Relaxed surfaces of Ni5SiO7 (R3m)

Miller indices refer to the conventional cell with roughly a = 5.8 Å, c = 49.6 Å. A slab's termination, or an adsorbate's site, needn't be the most stable one. Unless it was free, the lattice is the bulk crystal's, which may come from another functional.

A (1 0 -1 10) slab (60 Ni, 84 O and 12 Si atoms, net moment 11.5 μB), relaxed in r2SCAN+U with the first 56 atoms held:
156
Lattice="5.834 0 0 0 23.6093 0 0 0 24.4343" pbc="T T F"
O 0 19.513 10.363
O 1.264 6.205 10.531
O 4.57 6.205 10.531
O 2.917 16.876 10.644
Si 0 4.954 10.763
Ni 2.917 5 10.754
O 0 16.863 10.807
Ni 1.495 15.441 10.932
Ni 4.339 15.441 10.932
O 1.296 3.688 10.984
O 4.538 3.688 10.984
O 0 13.99 11.178
Ni 0 1.992 11.336
Ni 2.917 2.099 11.267
O 1.537 0.728 11.525
O 4.297 0.728 11.525
O 0 11.036 11.477
Ni 1.452 12.54 11.458
Ni 4.382 12.54 11.458
O 2.917 14.003 11.479
Si 0 18.359 11.538
O 2.917 11.083 11.734
Ni 2.917 22.822 11.872
Ni 1.46 9.654 11.988
Ni 4.374 9.654 11.988
O 1.374 21.426 12.09
O 4.46 21.426 12.09
O 0 8.206 12.259
Ni 2.917 20.007 12.263
Ni 1.482 6.773 12.497
Ni 4.352 6.773 12.497
O 2.917 8.248 12.537
O 1.367 18.552 12.467
O 4.467 18.552 12.467
O 0 5.289 12.558
Ni 2.917 17.199 12.659
O 2.917 5.332 12.781
O 1.649 15.57 13.018
O 4.185 15.57 13.018
Si 0 21.648 12.996
Ni 1.482 3.823 13.135
Ni 4.352 3.823 13.135
O 2.917 2.433 13.2
Ni 0 14.334 13.22
Si 2.917 14.325 13.24
O 0 2.405 13.358
O 1.644 13.067 13.472
O 4.19 13.067 13.472
Ni 1.502 0.961 13.59
Ni 4.332 0.961 13.59
Ni 2.917 11.454 13.757
O 0 23.124 13.758
O 2.917 23.117 13.904
O 1.653 9.809 14.072
O 4.181 9.809 14.072
O 0 20.48 14.185
O 1.638 2.35 7.011
O 4.196 2.35 7.011
Ni 0 1.268 7.224
O 0 12.951 7.163
O 2.917 13.218 7.327
Si 2.917 1.319 7.43
Ni 1.451 11.76 7.423
Ni 4.383 11.76 7.423
O 1.676 23.581 7.482
O 4.158 23.581 7.482
O 2.917 10.33 7.667
Ni 0 22.12 7.728
Ni 2.917 21.938 7.785
O 2.917 7.423 7.945
O 0 10.287 7.942
Ni 1.509 8.828 7.984
Ni 4.325 8.828 7.984
O 1.346 20.758 7.986
O 4.488 20.758 7.986
O 0 7.455 8.207
Si 2.917 14.428 8.315
Ni 0 19.319 8.302
Ni 1.507 6.074 8.472
Ni 4.327 6.074 8.472
O 1.533 17.882 8.57
O 4.301 17.882 8.57
Ni 1.45 3.19 8.841
Ni 4.384 3.19 8.841
O 2.917 4.663 8.766
Ni 0 16.684 8.812
O 1.532 14.988 8.888
O 4.302 14.988 8.888
O 0 4.683 8.97
Ni 0 13.531 9.015
O 2.917 1.682 9.159
O 0 1.729 9.259
Si 2.917 18.087 9.435
O 1.277 11.936 9.496
O 4.557 11.936 9.496
Ni 1.428 0.213 9.59
Ni 4.406 0.213 9.59
Si 0 10.678 9.693
Ni 2.917 10.683 9.674
O 0 22.443 9.679
O 2.917 22.403 9.84
O 1.275 9.442 9.961
O 4.559 9.442 9.961
Ni 1.415 20.988 10.019
Ni 4.419 20.988 10.019
Ni 0 7.816 10.205
O 2.917 19.535 10.248
Ni 0 8.622 14.289
Si 2.917 8.578 14.299
Ni 1.434 19.077 14.439
Ni 4.4 19.077 14.439
O 2.917 20.45 14.351
O 1.616 7.316 14.542
O 4.218 7.316 14.542
O 2.917 17.578 14.742
Ni 0 5.721 14.846
Ni 2.917 5.646 14.864
O 0 17.556 14.887
O 2.917 14.609 15.043
Ni 1.489 16.135 14.997
Ni 4.345 16.135 14.997
O 1.402 4.37 15.06
O 4.432 4.37 15.06
Si 2.917 21.961 15.105
O 0 14.621 15.368
Ni 0 2.87 15.493
Ni 1.433 13.144 15.497
Ni 4.401 13.144 15.497
O 1.526 1.393 15.676
O 4.308 1.393 15.676
Ni 0 23.409 15.725
O 2.917 11.797 15.794
Ni 1.412 10.418 16.017
Ni 4.422 10.418 16.017
O 1.523 22.108 15.983
O 4.311 22.108 15.983
O 2.917 8.925 16.093
O 0 11.878 16.09
Si 2.917 2.027 16.155
Ni 0 20.768 16.19
O 0 8.992 16.332
Ni 1.458 7.515 16.607
Ni 4.376 7.515 16.607
Si 0 17.95 16.555
O 1.228 19.152 16.557
O 4.606 19.152 16.557
O 0 6.209 16.819
Ni 2.917 18.02 16.766
O 2.917 6.126 16.892
O 1.249 16.784 17.031
O 4.585 16.784 17.031
Ni 1.447 4.625 17.107
Ni 4.387 4.625 17.107
O 2.917 3.188 17.213
Ni 0 15.303 17.196
O 0 3.446 17.364

A (10-14) slab (60 Ni, 84 O and 12 Si atoms, net moment 12 μB), relaxed in r2SCAN+U with the first 60 atoms held:
156
Lattice="5.834 0 0 0 17.8648 0 0 0 28.0182" pbc="T T F"
Ni 0 15.132 11.271
O 2.917 6.095 11.359
O 1.55 16.451 11.632
O 4.284 16.451 11.632
Ni 1.482 7.53 11.669
Ni 4.352 7.53 11.669
Ni 0 0.002 12.021
O 0 8.94 12.019
O 2.917 8.868 12.291
Ni 1.46 10.376 12.344
Ni 4.374 10.376 12.344
O 1.543 1.374 12.424
O 4.291 1.374 12.424
O 0 11.848 12.423
O 2.917 11.789 12.678
Ni 0 2.742 12.778
Ni 1.452 13.236 13.001
Ni 4.382 13.236 13.001
O 1.38 4.271 13.06
O 4.454 4.271 13.06
Si 2.917 1.218 13.345
O 0 14.678 13.319
Ni 2.917 5.506 13.388
Ni 0 5.631 13.366
O 2.917 14.571 13.6
O 1.621 7.202 13.737
O 4.213 7.202 13.737
Ni 1.495 16.108 13.669
Ni 4.339 16.108 13.669
Ni 0 8.498 14.046
Si 2.917 8.453 14.036
O 2.917 17.539 13.973
O 0 17.463 14.118
O 1.653 9.693 14.319
O 4.181 9.693 14.319
O 2.917 2.271 14.629
Ni 2.917 11.328 14.682
O 0 2.207 14.76
Ni 1.415 3.666 15.048
Ni 4.419 3.666 15.048
O 1.644 12.921 15.059
O 4.19 12.921 15.059
O 0 5.172 15.273
Ni 0 14.185 15.331
Si 2.917 14.168 15.345
Si 0 0.682 15.381
O 2.917 5.083 15.408
O 1.649 15.399 15.635
O 4.185 15.399 15.635
Ni 1.435 6.474 15.765
Ni 4.399 6.474 15.765
O 2.917 8.049 15.816
O 0 8 16.039
Ni 2.917 17.037 15.951
O 1.367 0.491 16.311
O 4.467 0.491 16.311
Ni 1.435 9.435 16.349
Ni 4.399 9.435 16.349
Ni 2.917 1.907 16.701
O 2.917 10.845 16.698
Ni 4.363 6.017 7.08
O 2.979 7.213 7.347
O 0.01 7.081 7.589
Ni 1.509 8.507 7.696
O 1.347 17.371 7.738
O 4.486 17.375 7.738
Ni 4.342 8.598 7.791
O 2.91 10.011 7.754
Ni 2.918 16.333 7.754
O 0.024 9.921 8.021
Ni 2.912 0.981 8.101
O 1.536 2.371 8.392
O 4.255 2.413 8.365
Ni 1.509 11.272 8.356
Ni 4.335 11.281 8.352
Ni 0 3.523 8.688
Ni 2.87 3.735 8.701
O 2.921 12.793 8.663
Si 5.833 17.192 8.653
O 4.562 5.283 8.892
O 0.001 12.685 8.872
O 1.288 5.267 9.082
Ni 1.473 14.17 9.066
Ni 4.364 14.171 9.068
O 0 15.578 9.199
Si 0.062 6.529 9.303
Ni 2.898 6.574 9.325
O 2.917 15.524 9.529
O 1.286 7.793 9.629
O 4.581 7.767 9.648
O 5.828 0.345 9.963
Ni 0.012 9.403 10.007
O 2.913 0.299 10.059
Ni 1.494 1.783 10.371
Ni 4.324 1.787 10.36
O 1.273 11.03 10.373
O 4.567 11.027 10.368
O 2.915 3.289 10.61
O 5.812 3.192 10.709
Si 0.002 12.252 10.667
Ni 2.919 12.267 10.667
Si 2.917 16.678 10.752
O 1.258 13.494 10.948
O 4.577 13.493 10.949
Ni 1.462 4.59 11.08
Ni 4.344 4.576 11.094
O 5.81 6.14 11.1
O 5.804 10.769 17.007
O 1.388 3.282 17.053
O 4.452 3.282 17.054
Ni 1.445 12.273 17.05
Ni 4.366 12.283 17.063
O 2.919 13.74 17.097
O 5.82 13.679 17.366
Ni 2.918 4.624 17.468
O 1.556 6.197 17.734
O 4.282 6.195 17.741
Ni 1.483 15.146 17.689
Ni 4.366 15.142 17.699
Si 0.004 3.123 17.975
O 2.927 16.563 17.993
Ni 0.003 7.413 18.065
Ni 2.918 7.53 18.117
O 0.01 16.496 18.129
Ni 1.44 0.175 18.353
Ni 4.409 0.174 18.351
O 1.317 9.102 18.425
O 4.504 9.107 18.402
O 0.006 1.585 18.59
O 2.923 1.503 18.689
Si 0.048 10.387 18.772
Ni 2.877 10.43 18.8
O 1.253 11.629 18.988
O 4.59 11.617 19.142
O 0.007 4.232 19.155
Ni 0.074 13.325 19.395
O 2.924 4.126 19.486
Ni 1.439 5.484 19.65
Ni 4.409 5.471 19.648
O 1.264 14.896 19.755
O 4.645 14.875 19.776
Si 0.018 16.166 19.822
Ni 2.936 16.135 20.04
Si 2.923 2.513 20.064
O 0.024 6.968 20.063
O 2.895 6.981 20.08
Ni 4.384 8.299 20.346
O 1.244 17.275 20.289
O 4.616 17.271 20.285
Ni 1.473 8.392 20.418
O 5.823 9.819 20.465
Ni 0.007 1.239 20.607
O 2.981 9.688 20.745
O 1.571 2.288 20.89
O 4.276 2.286 20.889
Ni 4.342 10.926 20.962

A (10-14) slab (60 Ni, 84 O and 12 Si atoms, net moment 12.1 μB), relaxed in r2SCAN+U with the first 65 atoms held:
156
Lattice="5.834 0 0 0 17.8648 0 0 0 28.2908" pbc="T T F"
O 1.268 13.494 11.266
O 4.566 13.494 11.266
Ni 1.482 4.568 11.396
Ni 4.352 4.568 11.396
O 0 6.144 11.447
Ni 0 15.132 11.581
O 2.917 6.095 11.669
O 1.55 16.451 11.942
O 4.284 16.451 11.942
Ni 1.482 7.53 11.98
Ni 4.352 7.53 11.98
Ni 0 0.002 12.331
O 0 8.94 12.329
O 2.917 8.868 12.601
O 1.543 1.374 12.735
O 4.291 1.374 12.735
Ni 1.46 10.376 12.654
Ni 4.374 10.376 12.654
O 0 11.848 12.733
O 2.917 11.789 12.988
Ni 0 2.742 13.089
Ni 1.452 13.236 13.312
Ni 4.382 13.236 13.312
O 1.38 4.271 13.37
O 4.454 4.271 13.37
O 0 14.678 13.63
Si 2.917 1.218 13.655
Ni 2.917 5.506 13.698
Ni 0 5.631 13.676
O 2.917 14.571 13.911
O 1.621 7.202 14.047
O 4.213 7.202 14.047
Ni 1.495 16.108 13.979
Ni 4.339 16.108 13.979
Si 2.917 8.453 14.346
O 2.917 17.539 14.283
Ni 0 8.498 14.356
O 0 17.463 14.428
O 1.653 9.693 14.629
O 4.181 9.693 14.629
O 2.917 2.271 14.939
Ni 2.917 11.328 14.992
O 0 2.207 15.07
Ni 1.415 3.666 15.359
Ni 4.419 3.666 15.359
O 1.644 12.921 15.37
O 4.19 12.921 15.37
O 0 5.172 15.584
Ni 0 14.185 15.641
Si 0 0.682 15.691
O 2.917 5.083 15.718
Si 2.917 14.168 15.656
O 1.649 15.399 15.945
O 4.185 15.399 15.945
Ni 1.435 6.474 16.076
Ni 4.399 6.474 16.076
O 2.917 8.049 16.127
O 0 8 16.349
Ni 2.917 17.037 16.261
O 1.367 0.491 16.621
O 4.467 0.491 16.621
Ni 1.435 9.435 16.659
Ni 4.399 9.435 16.659
Ni 2.917 1.907 17.011
O 2.917 10.845 17.009
O 0 4.518 6.937
Ni 1.386 5.706 7.337
Ni 4.448 5.706 7.337
O 2.917 7.004 7.618
O 0 7.095 7.914
O 1.345 17.331 8.042
O 4.489 17.331 8.042
Ni 1.51 8.531 8.061
Ni 4.324 8.531 8.061
O 2.917 9.954 8.066
Ni 2.917 16.31 8.058
O 0 9.904 8.323
Ni 2.917 0.947 8.395
O 1.567 2.342 8.692
O 4.267 2.342 8.692
Ni 0 3.517 8.716
Ni 1.503 11.263 8.669
Ni 4.331 11.263 8.669
Ni 2.917 3.667 9.003
O 2.917 12.765 8.968
Si 0 17.17 8.962
O 0 12.675 9.186
O 1.3 5.343 9.342
O 4.534 5.343 9.342
Ni 1.475 14.165 9.379
Ni 4.359 14.165 9.379
O 0 15.555 9.517
Si 0 6.547 9.684
Ni 2.917 6.585 9.675
O 2.917 15.514 9.84
O 1.266 7.807 9.958
O 4.568 7.807 9.958
O 0 0.324 10.265
Ni 0 9.418 10.324
O 2.917 0.294 10.363
Ni 1.486 1.788 10.663
Ni 4.348 1.788 10.663
O 1.271 11.028 10.681
O 4.563 11.028 10.681
O 2.917 3.291 10.909
O 0 3.192 11.009
Si 0 12.258 10.984
Ni 2.917 12.265 10.982
Si 2.917 16.68 11.062
O 0 10.73 17.327
O 1.387 3.287 17.363
O 4.447 3.287 17.363
Ni 1.439 12.281 17.373
Ni 4.395 12.281 17.373
O 2.917 13.738 17.404
O 0 13.69 17.676
Ni 2.917 4.628 17.771
Ni 1.475 15.141 18.009
Ni 4.359 15.141 18.009
O 1.565 6.207 18.062
O 4.269 6.207 18.062
Si 0 3.109 18.275
Ni 0 7.415 18.345
O 2.917 16.568 18.303
Ni 2.917 7.577 18.414
O 0 16.504 18.437
Ni 1.435 0.168 18.662
Ni 4.399 0.168 18.662
O 1.4 9.104 18.73
O 4.434 9.104 18.73
O 0 1.581 18.895
O 2.917 1.513 18.998
Ni 2.917 10.564 19.037
Si 0 10.456 19.157
O 1.259 11.633 19.34
O 4.575 11.633 19.34
O 0 4.223 19.454
Ni 0 13.312 19.741
O 2.917 4.144 19.802
Ni 1.426 5.453 19.945
Ni 4.408 5.453 19.945
O 1.227 14.897 20.072
O 4.607 14.897 20.072
Si 0 16.167 20.131
O 0 6.902 20.338
Si 2.917 2.51 20.376
O 2.917 7.157 20.445
Ni 2.917 16.129 20.357
Ni 1.366 8.335 20.621
Ni 4.468 8.335 20.621
O 1.229 17.284 20.595
O 4.605 17.284 20.595
O 0 9.713 20.73
Ni 0 1.23 20.917
O 1.558 2.301 21.192
O 4.276 2.301 21.192

A (10-17) slab (60 Ni, 84 O and 12 Si atoms, net moment 10 μB), relaxed in r2SCAN+U with the first 52 atoms held:
156
Lattice="5.834 0 0 -2.917 20.3162 0 0 0 25.4226" pbc="T T F"
Ni 0 14.552 11.105
O 1.537 1.463 11.232
O 4.297 1.463 11.232
Ni 2.917 2.858 11.217
O 1.296 4.472 11.216
O 4.538 4.472 11.216
Si 0 5.757 11.219
Ni 2.917 5.804 11.218
O 1.264 7.03 11.208
O 4.57 7.03 11.208
Ni 0 8.704 11.185
O -1.273 10.342 11.185
O 1.273 10.342 11.185
Si 0 11.621 11.177
Ni 2.917 11.634 11.159
O -1.268 12.885 11.175
O 1.268 12.885 11.175
O -1.55 15.918 11.152
O 1.55 15.918 11.152
Ni 0 17.386 11.205
Ni 0 2.74 11.267
O -1.543 18.814 11.281
O 1.543 18.814 11.281
Ni 0 20.227 11.311
Si 2.917 18.874 12.212
O 0 5.775 13.044
O 0 11.622 12.982
O 2.917 2.85 13.179
Ni 1.482 7.246 13.243
Ni 4.352 7.246 13.243
Ni -1.46 10.171 13.244
Ni 1.46 10.171 13.244
O 2.917 11.623 13.243
Ni -1.452 13.106 13.225
Ni 1.452 13.106 13.225
O 0 14.582 13.202
Ni -1.495 16.054 13.213
Ni 1.495 16.054 13.213
O 2.917 17.517 13.179
O 2.917 20.195 13.22
Ni 1.502 1.333 13.307
Ni 4.332 1.333 13.307
O 0 2.795 13.33
O 2.917 5.778 13.272
O 0 8.699 13.259
O 0 17.476 13.338
Ni 1.482 4.23 13.358
Ni 4.352 4.23 13.358
O 0 20.163 13.362
O 2.917 8.691 13.54
O 2.917 14.543 13.501
Si 0 18.822 14.318
Ni 2.917 5.739 7.036
Ni 0 8.686 7.031
O 1.703 9.907 7.05
O 4.131 9.907 7.05
O 1.66 1.58 7.074
O 4.174 1.579 7.074
Ni 0 2.867 7.079
O 1.702 4.037 7.063
O 4.132 4.037 7.063
O 1.689 7.45 7.051
O 4.145 7.45 7.051
Ni 2.917 11.55 7.068
O -1.777 13.074 7.119
O 1.777 13.073 7.119
O -1.554 18.871 7.113
O 1.555 18.872 7.113
Ni 0 20.063 7.124
Ni 2.918 20.229 7.092
Ni 2.917 14.566 7.234
O -1.427 15.9 7.22
O 1.427 15.9 7.22
Ni 2.917 17.357 7.194
Si 2.917 2.785 7.302
Si 2.917 8.671 7.28
Si 0 15.928 8.072
O 2.917 2.849 9.044
O 2.917 8.671 9.005
O 0 14.551 9.043
O 0 2.857 9.137
Ni 1.427 4.314 9.112
Ni 4.407 4.314 9.112
O 2.917 5.76 9.12
Ni 1.45 7.217 9.127
Ni 4.384 7.217 9.127
O 0 8.676 9.108
Ni -1.448 10.172 9.13
Ni 1.448 10.172 9.13
O 2.917 11.582 9.139
Ni -1.443 13.127 9.091
Ni 1.443 13.127 9.091
O 0 17.255 9.105
O 2.917 20.253 9.058
Ni 1.427 1.279 9.24
Ni 4.408 1.279 9.24
Ni -1.494 18.713 9.162
Ni 1.494 18.713 9.162
O 0 20.196 9.199
O 2.917 14.545 9.292
O 2.917 17.248 9.255
O 0 5.759 9.418
O 0 11.604 9.375
Si 2.917 15.916 10.215
Ni 2.917 17.479 15.226
O 1.365 4.426 15.349
O 4.469 4.426 15.349
O 1.612 7.399 15.341
O 4.222 7.399 15.341
Si 2.917 8.716 15.349
Ni 0 8.757 15.347
O 1.651 9.961 15.333
O 4.183 9.961 15.333
Ni 2.917 11.653 15.313
O -1.648 13.274 15.301
O 1.648 13.274 15.301
Ni 0 14.568 15.286
Si 2.917 14.559 15.308
O -1.65 15.812 15.292
O 1.65 15.812 15.292
O -1.366 18.841 15.256
O 1.366 18.841 15.256
Ni 2.917 20.29 15.288
O 1.53 1.424 15.377
O 4.304 1.424 15.377
Ni 0 2.824 15.409
Ni 2.917 5.695 15.368
Ni 0 5.812 15.382
Si 2.917 1.442 16.316
O 2.917 14.555 17.13
O 2.917 2.81 17.247
O 2.917 8.686 17.156
O 2.917 0.107 17.274
Ni 1.501 4.213 17.336
Ni 4.333 4.213 17.336
Ni -1.409 13.087 17.322
Ni 1.409 13.087 17.322
O 0 14.57 17.346
Ni -1.415 16.111 17.302
Ni 1.414 16.111 17.302
O 2.917 17.515 17.289
Ni -1.372 18.934 17.288
Ni 1.372 18.934 17.288
O 0 0.046 17.36
O 0 5.794 17.426
O 2.917 5.758 17.432
Ni 1.448 7.213 17.411
Ni 4.386 7.213 17.411
O 0 8.706 17.406
Ni -1.407 10.261 17.352
Ni 1.407 10.261 17.352
O 2.917 11.636 17.369
O 0 2.801 17.488
O 0 11.645 17.631
O 0 17.484 17.638
Si 0 1.366 18.378

A (10-17) slab (60 Ni, 84 O and 12 Si atoms, net moment 12 μB), relaxed in r2SCAN+U with the first 52 atoms held:
156
Lattice="5.834 0 0 -2.917 20.3162 0 0 0 25.4224" pbc="T T F"
Si 2.917 1.49 11.105
O 2.917 8.706 11.937
O 2.917 14.553 11.874
O 2.917 0.133 12.072
O 2.917 2.811 12.112
O 0 5.782 12.071
Ni -1.435 10.178 12.135
Ni 1.435 10.178 12.135
Ni -1.457 13.103 12.137
Ni 1.457 13.103 12.137
O 0 14.554 12.136
Ni -1.465 16.038 12.117
Ni 1.465 16.038 12.117
O 2.917 17.514 12.095
Ni -1.422 18.986 12.106
Ni 1.422 18.986 12.106
O 0 0.092 12.23
Ni 1.415 4.264 12.199
Ni 4.419 4.264 12.199
O 2.917 5.726 12.222
Ni 1.435 7.162 12.25
Ni 4.399 7.162 12.25
O 0 8.71 12.164
O 2.917 11.63 12.151
O 0 2.779 12.254
O 0 11.623 12.432
O 0 17.474 12.393
Si 0 1.437 13.21
Ni 2.917 0.099 14.112
O 1.367 1.466 14.159
O 4.467 1.466 14.159
Ni 2.917 2.934 14.212
O 1.537 7.327 14.239
O 4.297 7.327 14.239
Ni 2.917 8.721 14.224
O -1.296 10.335 14.223
O 1.296 10.335 14.223
Si 0 11.621 14.226
Ni 2.917 11.667 14.225
O -1.264 12.893 14.215
O 1.264 12.893 14.215
Ni 0 14.568 14.192
O -1.273 16.205 14.192
O 1.273 16.205 14.192
Si 0 17.485 14.184
Ni 2.917 17.497 14.166
O -1.268 18.749 14.182
O 1.268 18.749 14.182
O 1.374 4.361 14.288
O 4.46 4.361 14.288
Ni 2.917 5.774 14.318
Ni 0 8.604 14.274
Si 2.917 18.942 7.05
O 2.917 2.799 7.754
O 0 11.631 7.773
O 2.917 17.501 7.946
O 0 5.78 8.026
O 2.917 5.761 8.047
O 0 8.698 8.033
O 2.917 11.621 8.025
Ni -1.411 13.036 8.048
Ni 1.411 13.036 8.048
O 0 14.585 8.012
Ni 1.546 1.389 8.135
Ni 4.288 1.389 8.135
O 0 2.776 8.122
Ni 1.497 4.195 8.105
Ni 4.337 4.195 8.105
Ni 1.451 7.165 8.054
Ni 4.383 7.165 8.054
Ni -1.407 10.198 8.068
Ni 1.407 10.198 8.068
Ni -1.409 16.092 8.094
Ni 1.409 16.092 8.094
O 2.917 20.247 8.075
O 2.917 14.558 8.234
O 0 17.483 8.212
O 0 20.188 8.151
O 2.917 8.698 8.27
Si 0 18.871 9.11
Ni 2.917 17.503 10.014
Ni 0 0.036 10.133
O 1.401 4.364 10.117
O 4.433 4.364 10.117
Ni 0 5.748 10.083
Ni 2.917 5.656 10.132
O 1.632 7.421 10.102
O 4.202 7.421 10.102
Ni 0 8.718 10.093
Si 2.917 8.676 10.086
O 1.657 9.965 10.096
O 4.177 9.965 10.096
Ni 2.917 11.618 10.068
O -1.648 13.277 10.072
O 1.648 13.277 10.072
Si 2.917 14.547 10.055
Ni 0 14.553 10.059
O -1.656 15.812 10.075
O 1.656 15.812 10.075
O -1.381 18.868 10.064
O 1.381 18.868 10.064
O 1.549 1.437 10.178
O 4.285 1.437 10.178
Ni 0 2.859 10.184
Si 0 4.402 15.203
O 0 17.475 15.996
O 0 11.659 16.069
O 2.917 0.119 16.224
Ni 1.441 1.622 16.219
Ni 4.393 1.622 16.219
O 0 3.046 16.173
O 0 5.747 16.155
O 2.917 8.723 16.202
Ni -1.47 13.103 16.243
Ni 1.47 13.103 16.243
Ni -1.444 18.966 16.234
Ni 1.444 18.966 16.234
Ni 1.483 7.192 16.323
Ni 4.351 7.192 16.323
O 0 8.722 16.29
O 2.917 11.657 16.307
O 0 14.562 16.291
Ni -1.454 16.05 16.254
Ni 1.454 16.05 16.254
O 2.917 17.465 16.274
O 0 0.075 16.362
O 2.917 3.035 16.363
O 2.917 5.749 16.398
Ni 1.487 10.099 16.365
Ni 4.347 10.099 16.365
O 2.917 14.54 16.426
Si 2.917 4.395 17.37
Si 0 0.086 18.083
Si 2.917 14.55 18.14
Ni 0 2.975 18.213
O 1.486 4.401 18.22
O 4.348 4.401 18.22
Ni 0 5.782 18.188
Ni 2.917 0.108 18.307
O 1.226 1.294 18.302
O 4.608 1.294 18.302
O 1.148 7.258 18.303
O 4.686 7.258 18.303
Ni 0 11.701 18.316
Ni 2.917 17.519 18.345
O -1.691 19.163 18.312
O 1.691 19.163 18.312
Ni 0 8.742 18.357
O -1.316 10.301 18.36
O 1.316 10.301 18.36
Ni 2.917 11.493 18.382
O -1.649 13.284 18.369
O 1.649 13.284 18.369
Ni 0 14.654 18.356
O -1.697 15.759 18.37
O 1.697 15.759 18.37

A (10-11) slab (60 Ni, 84 O and 12 Si atoms, net moment 11.9 μB), relaxed in r2SCAN+U with the first 69 atoms held:
156
Lattice="5.834 0 0 -2.917 16.6315 0 0 0 29.0592" pbc="T T F"
O 0 3.414 11.282
Ni -1.465 11.914 11.267
Ni 1.465 11.914 11.267
O -1.264 8.144 11.534
O 1.264 8.144 11.534
Ni 0 0.002 11.629
Ni 1.482 4.647 12.016
Ni 4.352 4.647 12.016
O 2.917 13.209 11.978
O 0 13.026 12.217
Ni 0 9.61 12.342
O 1.543 1.205 12.402
O 4.291 1.205 12.402
O 0 6.144 12.508
O 2.917 6.035 12.708
Ni -1.422 14.482 12.715
Ni 1.422 14.482 12.715
Ni 0 2.418 13.127
Si 2.917 0.797 13.241
O -1.273 11.033 13.153
O 1.273 11.033 13.153
Ni 1.482 7.325 13.409
Ni 4.352 7.325 13.409
O 0 15.77 13.41
O 2.917 15.656 13.527
O 1.38 3.806 13.827
O 4.454 3.806 13.827
Si 0 12.149 13.778
Ni 2.917 12.169 13.769
O 0 8.579 14.142
O 2.917 8.434 14.382
O -1.268 13.249 14.402
O 1.268 13.249 14.402
Ni 2.917 4.899 14.489
Ni 0 5.025 14.503
O 2.917 1.446 14.77
O 0 1.348 14.878
Ni -1.46 9.866 14.858
Ni 1.46 9.866 14.858
Si 2.917 16.341 15.045
Ni 0 14.732 15.166
O 1.621 6.429 15.301
O 4.213 6.429 15.301
O 0 11.257 15.347
Ni 1.415 2.666 15.565
Ni 4.419 2.666 15.565
O 2.917 11.128 15.575
Si 2.917 7.545 15.94
O -1.55 15.896 15.883
O 1.55 15.896 15.883
Ni 0 7.585 15.962
O 0 4.048 16.204
O 2.917 3.925 16.308
Ni -1.452 12.426 16.293
Ni 1.452 12.426 16.293
O 1.653 8.655 16.56
O 4.181 8.655 16.56
Ni 2.917 0.514 16.655
Ni 1.435 5.159 17.043
Ni 4.399 5.159 17.043
O 0 13.72 17.004
O 2.917 13.538 17.243
O 1.374 1.717 17.428
O 4.46 1.717 17.428
Ni 2.917 10.122 17.369
O 2.917 6.656 17.535
O 0 6.546 17.734
Ni -1.495 14.994 17.742
Ni 1.495 14.994 17.742
Ni 1.445 4.361 7.158
O 2.935 12.818 7.286
O 4.526 0.612 7.456
O 1.416 0.693 7.469
Ni 2.928 9.309 7.459
O 0.047 5.556 7.685
O 2.821 5.627 7.655
Ni -1.486 14.071 7.893
Ni 1.549 14.112 7.894
Ni 3.016 1.636 8.045
O -1.636 10.575 8.093
O 1.653 10.572 8.093
Si 0.057 0.378 8.233
Ni 4.378 6.594 8.325
Ni 1.418 6.743 8.416
O 2.972 15.285 8.489
O 0.02 14.993 8.645
O 1.518 3.254 8.696
Ni 0.009 11.576 8.745
Si 2.925 11.733 8.654
O 4.274 3.133 8.816
O 2.944 8.082 8.94
O -0.012 7.942 9.329
Ni -0.075 4.281 9.363
Ni 2.956 4.417 9.383
O -1.59 12.714 9.395
O 1.609 12.72 9.385
O 0.034 0.937 9.839
Ni -1.461 9.356 9.825
Ni 1.47 9.363 9.83
O 2.916 0.791 9.903
Si 0.008 15.803 10.071
Ni 2.931 14.248 10.204
O 4.524 5.941 10.271
O 1.288 5.951 10.292
O 2.92 10.761 10.294
Ni 1.513 2.148 10.512
Ni 4.33 2.132 10.53
O 0.005 10.613 10.536
Si -0.004 7.023 10.889
Ni 2.914 7.05 10.925
O -1.364 15.365 10.913
O 1.385 15.371 10.909
O 2.901 3.557 11.163
Ni 2.95 2.939 18.139
Si 0.001 1.271 18.204
O -1.664 11.544 18.189
O 1.628 11.535 18.19
Ni 4.383 7.835 18.44
Ni 1.447 7.8 18.463
O 0.003 16.182 18.544
O 2.918 16.268 18.461
O 1.589 4.301 18.832
Ni -0.012 12.68 18.792
Si 2.892 12.652 18.774
O 4.367 4.314 18.865
O 2.867 9.082 19.179
O -0.037 9.048 19.346
O -1.663 13.742 19.422
O 1.633 13.76 19.41
Ni 3.015 5.45 19.63
Ni 0.055 5.456 19.57
O -0.001 1.981 19.721
Ni -1.509 10.461 19.921
O 2.975 1.885 19.956
Ni 1.396 10.39 19.961
Si 2.934 0.229 20.065
O 1.644 6.654 20.326
Ni 2.918 15.115 20.298
O 2.864 11.746 20.371
Ni 1.496 3.156 20.466
O -1.106 7.021 20.47
Ni 4.407 3.263 20.573
O -0.013 11.804 20.644
Si -0.29 8.422 20.923
O -1.33 16.434 20.9
O 1.35 16.406 20.907
Ni 2.818 8.108 21.005
Ni 0.002 0.78 21.206
O 0.093 4.288 21.285
O 2.909 4.306 21.338
Ni -1.547 12.903 21.283
Ni 1.497 12.943 21.275
O 1.105 8.86 21.62
O -1.523 9.276 21.56
Ni 1.48 5.414 21.854
O 2.904 13.983 21.943
